Relaxed surfaces of MoWC2 (P-6m2)

Miller indices refer to the conventional cell with roughly a = 2.9 Å, c = 5.7 Å. A slab's termination, or an adsorbate's site, needn't be the most stable one. Unless it was free, the lattice is the bulk crystal's, which may come from another functional.

A (10-10) slab (12 C, 6 Mo and 6 W atoms), relaxed in r2SCAN with the first 8 atoms held:
24
Lattice="2.9122 0 0 0 5.6528 0 0 0 28.1909" pbc="T T F"
Mo 0 0 12.414
W 0 2.826 12.414
C 1.456 1.413 13.255
C 1.456 4.239 13.255
Mo 1.456 0 14.936
W 1.456 2.826 14.936
C 0 1.413 15.777
C 0 4.239 15.777
Mo 0 0 7.428
W 0 2.826 7.442
C 1.456 1.41 8.199
C 1.456 4.243 8.199
Mo 1.456 0 9.892
W 1.456 2.826 9.893
C 0 1.415 10.734
C 0 4.238 10.734
Mo 0 0 17.459
W 0 2.826 17.458
C 1.456 1.415 18.28
C 1.456 4.238 18.28
Mo 1.456 0 19.998
W 1.456 2.826 19.999
C 0 1.414 20.591
C 0 4.239 20.591

A (10-11) slab (14 C, 7 Mo and 7 W atoms), relaxed in r2SCAN with the first 12 atoms held:
28
Lattice="2.9122 0 0 1.4561 6.1899 0 0 0 29.9027" pbc="T T F"
W 2.912 0.526 11.976
C 2.912 5.083 12.168
Mo 2.912 3.107 13.128
C 1.456 1.474 13.32
W 2.912 5.688 14.28
C 1.456 4.055 14.472
Mo 1.456 2.08 15.431
C 2.912 0.446 15.623
W 1.456 4.661 16.583
C 2.912 3.028 16.775
Mo 2.912 1.052 17.734
C 2.912 5.609 17.926
W 2.912 2.411 7.471
C 1.456 0.952 7.645
Mo 2.912 5.171 8.506
C 1.456 3.548 8.645
W 1.456 1.566 9.694
C 1.456 6.08 9.867
Mo 1.456 4.144 10.813
C 2.912 2.514 11.014
W 2.912 3.627 18.896
C 1.456 2.009 19.107
Mo 1.456 0.044 20.011
C 1.456 4.588 20.213
W 1.456 2.576 21.22
C 2.912 0.941 21.391
Mo 1.456 5.171 22.224
C 2.912 3.767 22.303

A (20-21) slab (18 C, 9 Mo and 9 W atoms), relaxed in r2SCAN with the first 14 atoms held:
36
Lattice="2.9122 0 0 1.4561 11.5836 0 0 0 25.7143" pbc="T T F"
C 2.912 3.406 10.96
W 1.456 7.727 11.062
C 2.912 6.165 11.575
Mo 1.456 10.485 11.678
C 2.912 8.923 12.19
W 2.912 1.66 12.293
C 1.456 0.098 12.806
Mo 2.912 4.419 12.908
C 1.456 2.856 13.421
W 2.912 7.178 13.524
C 1.456 5.615 14.037
Mo 2.912 9.936 14.139
C 1.456 8.374 14.652
W 1.456 1.111 14.755
W 2.912 2.605 7.521
C 1.456 1.221 7.97
Mo 2.912 5.437 8.054
C 1.456 3.929 8.503
W 2.912 8.243 8.667
C 1.456 6.693 9.085
Mo 2.912 11.048 9.195
C 1.456 9.479 9.666
W 1.456 2.209 9.864
C 2.912 0.609 10.357
Mo 1.456 4.963 10.45
Mo 1.456 3.89 15.336
C 1.456 11.146 15.263
C 2.912 2.319 15.862
W 1.456 6.614 16.035
C 2.912 5.005 16.506
Mo 1.456 9.388 16.611
C 2.912 7.853 16.859
W 2.912 0.551 17.223
C 2.912 10.671 17.518
Mo 2.912 3.286 17.727
C 1.456 1.962 18.108

A (10-12) slab (14 C, 7 Mo and 7 W atoms), relaxed in r2SCAN with the first 12 atoms held:
28
Lattice="2.9122 0 0 0 7.5761 0 0 0 26.3446" pbc="T T F"
C 0 0.924 11.134
C 1.456 4.713 11.134
Mo 1.456 2.539 11.447
W 0 6.327 11.447
C 0 3.034 13.016
C 1.456 6.821 13.015
Mo 0 0.859 13.329
W 1.456 4.648 13.329
C 1.456 1.354 14.898
C 0 5.142 14.897
W 0 2.968 15.211
Mo 1.456 6.756 15.211
C 1.456 0.65 7.415
C 0 4.363 7.45
W 0 2.072 7.708
Mo 1.456 5.843 7.691
C 1.456 2.583 9.275
C 0 6.368 9.253
W 1.456 0.429 9.549
Mo 0 4.218 9.557
C 1.456 3.466 16.804
C 0 7.256 16.803
W 1.456 1.305 17.09
Mo 0 5.088 17.089
C 0 1.795 18.664
C 1.456 5.601 18.669
Mo 1.456 3.395 18.887
W 0 7.182 18.876

A (20-23) slab (20 C, 10 Mo and 10 W atoms), relaxed in r2SCAN with the first 16 atoms held:
40
Lattice="2.9122 0 0 1.4561 13.6038 0 0 0 24.7831" pbc="T T F"
C 1.456 5.405 10.514
W 2.912 7.047 10.601
C 2.912 1.653 11.038
Mo 1.456 3.295 11.125
C 2.912 11.506 11.562
W 1.456 13.147 11.649
C 1.456 7.753 12.086
Mo 2.912 9.396 12.173
C 2.912 4.002 12.61
W 1.456 5.644 12.697
C 1.456 0.25 13.134
Mo 2.912 1.892 13.221
C 1.456 10.103 13.658
W 2.912 11.745 13.745
C 2.912 6.351 14.182
Mo 1.456 7.993 14.269
C 1.456 0.691 7.439
W 2.912 2.136 7.528
C 1.456 10.642 7.968
Mo 2.912 12.12 8.01
C 2.912 6.913 8.479
W 1.456 8.413 8.551
C 1.456 3.094 8.887
Mo 2.912 4.737 9.009
C 1.456 12.87 9.499
W 1.456 0.928 9.572
C 2.912 9.13 10.012
Mo 1.456 10.786 10.082
C 1.456 2.612 14.719
W 2.912 4.257 14.779
C 1.456 12.471 15.208
Mo 1.456 0.518 15.287
C 2.912 8.646 15.76
W 1.456 10.312 15.865
C 1.456 4.964 16.248
Mo 2.912 6.563 16.283
C 2.912 1.253 16.801
W 1.456 2.83 16.784
C 2.912 11.308 17.136
Mo 1.456 12.712 17.278

A (21-30) slab (22 C, 11 Mo and 11 W atoms), relaxed in r2SCAN with the first 16 atoms held:
44
Lattice="5.6528 0 0 0 7.705 0 0 0 24.5902" pbc="T T F"
C 1.413 6.604 10.547
C 4.239 6.604 10.547
Mo 0 3.302 11.183
W 2.826 3.302 11.183
C 1.413 1.651 11.501
C 4.239 1.651 11.501
Mo 0 6.054 12.136
W 2.826 6.054 12.136
C 1.413 4.403 12.454
C 4.239 4.403 12.454
Mo 0 1.101 13.089
W 2.826 1.101 13.089
C 1.413 7.155 13.407
C 4.239 7.155 13.407
Mo 0 3.852 14.043
W 2.826 3.852 14.043
Mo 0 0 7.477
W 2.826 0.003 7.486
C 1.414 6.291 7.826
C 4.239 6.291 7.826
Mo 0 2.708 8.394
W 2.826 2.694 8.403
C 1.413 1.151 8.689
C 4.24 1.151 8.689
Mo 0 5.524 9.248
W 2.826 5.521 9.246
C 1.413 3.857 9.566
C 4.24 3.857 9.566
Mo 0 0.556 10.245
W 2.826 0.553 10.249
C 1.416 2.202 14.351
C 4.237 2.202 14.351
Mo 0 6.62 15.006
W 2.826 6.62 15.019
C 1.413 4.957 15.315
C 4.24 4.957 15.315
Mo 0 1.628 15.945
W 2.826 1.631 15.945
C 1.413 0.068 16.067
C 4.24 0.068 16.067
Mo 0 4.308 16.84
W 2.826 4.282 16.821
C 1.409 2.864 17.017
C 4.244 2.864 17.017
